Relaxed point defects in TbPdTl (P-62m)

Each is one defect in a periodic cell, named by the atoms that it adds and removes. Nearby atoms may have rearranged, and its site needn't be the most stable one. Unless it was free, the lattice is the bulk crystal's, which may come from another functional.

One interstitial H atom (HPd6Tb6Tl6), relaxed in r2SCAN with the lattice free:
19
Lattice="0 0 7.685 3.8858 6.7305 0 -7.7717 0 0" pbc="T T T"
Tl -6.697 1.677 1.912
Pd -3.853 2.142 1.927
Pd 0.033 4.386 1.862
Tl -2.834 4.839 1.912
Tl 1.859 6.642 1.912
Tb -1.493 2.637 3.824
Tb -5.461 3.939 3.824
Pd -3.853 6.629 3.824
Tb -0.719 6.582 3.824
Tl -6.697 1.677 5.736
Pd -3.853 2.142 5.72
Tl -2.834 4.839 5.736
Tl 1.859 6.642 5.736
Pd 0.033 4.386 5.786
Tb -1.549 2.597 7.666
Tb -5.398 3.91 7.666
H 0.033 4.386 7.666
Pd -3.853 6.629 7.666
Tb -0.725 6.651 7.666
